Relaxed structures from a DFT study of the aqueous equilibrium C2H4N3⁺ ⇌ C2H3N3 + H⁺; ligand, in any protonation state: 1,2,4-triazole

They can include metastable forms and fragments. Learned potentials proposed many of the starting structures.

A dissolved species (2 C, 4 H and 3 N atoms, charge +1, singlet), relaxed in B3LYP-D4 in a continuum of water:
9
pbc="F F F"
C -0.212 -0.857 -0.418
N 0.833 -0.024 -0.458
C 0.54 1.038 0.355
N -0.644 0.886 0.891
N -1.088 -0.294 0.397
H -0.321 -1.804 -0.945
H 1.21 1.879 0.52
H 1.69 -0.163 -0.999
H -2.007 -0.661 0.657

A dissolved species with 12 outer waters (2 C, 28 H, 3 N and 12 O atoms, charge +1, singlet), relaxed in B3LYP-D4 in a continuum of water:
45
pbc="F F F"
C 1.499 -0.628 -1.599
N 2.205 -1.636 -2.127
C 1.728 -2.784 -1.569
N 0.761 -2.512 -0.724
N 0.635 -1.164 -0.756
H 1.606 0.436 -1.823
H 2.101 -3.78 -1.801
H 2.962 -1.504 -2.859
H -0.105 -0.652 -0.177
O -2.27 -1.149 3.862
H -1.722 -0.359 3.663
H -1.636 -1.904 3.85
O 2.795 1.505 -4.411
H 2.207 1.507 -5.182
H 2.241 1.837 -3.666
O -3.075 -1.728 1.253
H -2.507 -2.511 1.079
H -2.922 -1.536 2.209
O -1.33 4.451 0.441
H -1.272 3.677 -0.172
H -0.495 4.929 0.321
O -0.691 1.051 3.064
H 0.235 1.077 3.349
H -1.015 1.991 3.1
O -1.255 0.166 0.554
H -1.991 -0.48 0.725
H -0.987 0.493 1.45
O -0.619 -3.372 3.586
H 0.33 -3.204 3.686
H -0.746 -3.56 2.626
O -1.177 2.238 -1.197
H -1.287 1.456 -0.598
H -1.891 2.174 -1.85
O 1.353 2.51 -2.267
H 1.813 3.116 -1.667
H 0.44 2.414 -1.9
O -1.699 3.553 3.001
H -1.539 3.913 2.091
H -1.291 4.194 3.604
O 4.014 -0.903 -3.978
H 4.016 -1.404 -4.809
H 3.591 -0.031 -4.196
O -1.175 -3.775 0.903
H -0.468 -3.436 0.302
H -1.364 -4.68 0.61

A dissolved species with 12 outer waters (2 C, 28 H, 3 N and 12 O atoms, charge +1, singlet), relaxed in B3LYP-D4 in a continuum of water:
45
pbc="F F F"
C 0.644 -0.019 -0.357
N 1.909 0.353 -0.118
C 1.971 0.689 1.2
N 0.8 0.533 1.77
N -0.016 0.091 0.784
H 0.233 -0.345 -1.309
H 2.873 1.037 1.7
H 2.7 0.396 -0.849
H -1.047 -0.116 0.987
O -1.805 0.857 -2.949
H -1.225 1.551 -2.562
H -2.417 0.56 -2.235
O 1.894 1.27 -3.831
H 1.289 0.492 -3.965
H 2.117 1.592 -4.718
O -0.443 0.751 4.283
H 0.065 1.278 4.918
H 0.092 0.728 3.45
O -3 1.337 3.45
H -3.089 2.269 3.201
H -2.089 1.252 3.821
O -1.23 -1.805 4.956
H -0.451 -2.315 5.224
H -0.89 -0.9 4.754
O -2.515 -2.752 2.736
H -1.953 -3.413 2.304
H -2.011 -2.47 3.541
O -3.657 -0.007 -1.089
H -3.309 -0.194 -0.183
H -4.062 -0.838 -1.381
O 0.09 -0.752 -4.003
H 0.297 -1.482 -3.401
H -0.66 -0.261 -3.572
O 3.767 0.512 -1.994
H 3.192 0.778 -2.753
H 4.121 -0.381 -2.222
O 4.785 -2.011 -2.498
H 4.102 -2.645 -2.767
H 5.437 -2.037 -3.216
O -2.565 -0.397 1.385
H -2.584 -1.285 1.831
H -2.804 0.259 2.089
O 0.134 2.76 -2.261
H 0.828 2.308 -2.795
H 0.482 2.772 -1.357

A dissolved species with 12 outer waters (2 C, 28 H, 3 N and 12 O atoms, charge +1, singlet), relaxed in B3LYP-D4 in a continuum of water:
45
pbc="F F F"
C 1.044 0.363 -0.426
N 2.202 0.408 -1.095
C 1.882 0.505 -2.416
N 0.578 0.52 -2.573
N 0.073 0.431 -1.32
H 0.923 0.282 0.651
H 2.613 0.562 -3.22
H 3.172 0.358 -0.627
H -0.982 0.407 -1.144
O -3.526 -0.095 2.899
H -3.322 0.74 2.415
H -4.459 -0.022 3.152
O -2.55 0.379 -0.856
H -3.038 0.404 -1.721
H -2.789 -0.46 -0.393
O 0.724 -0.539 3.083
H 0.342 0.344 2.872
H 0.323 -1.168 2.438
O -2.699 2.003 1.312
H -2.708 1.538 0.438
H -3.185 2.832 1.187
O -0.226 2.005 2.518
H -1.093 2.045 2.048
H 0.398 2.459 1.931
O -3.656 0.46 -3.323
H -2.84 0.569 -3.874
H -4.193 1.246 -3.505
O 3.419 -0.515 2.672
H 2.435 -0.497 2.813
H 3.796 -0.089 3.456
O 6.078 -1.831 -0.59
H 5.612 -2.683 -0.569
H 6.351 -1.728 -1.515
O 4.464 0.265 0.264
H 4.117 -0.001 1.153
H 5.033 -0.484 -0.033
O -2.96 -1.745 0.819
H -3.609 -2.453 0.694
H -3.256 -1.232 1.616
O -0.321 -2.392 1.29
H -1.267 -2.198 1.084
H 0.137 -2.332 0.439
O -1.3 0.72 -4.703
H -0.597 0.629 -4.016
H -1.142 -0.009 -5.323
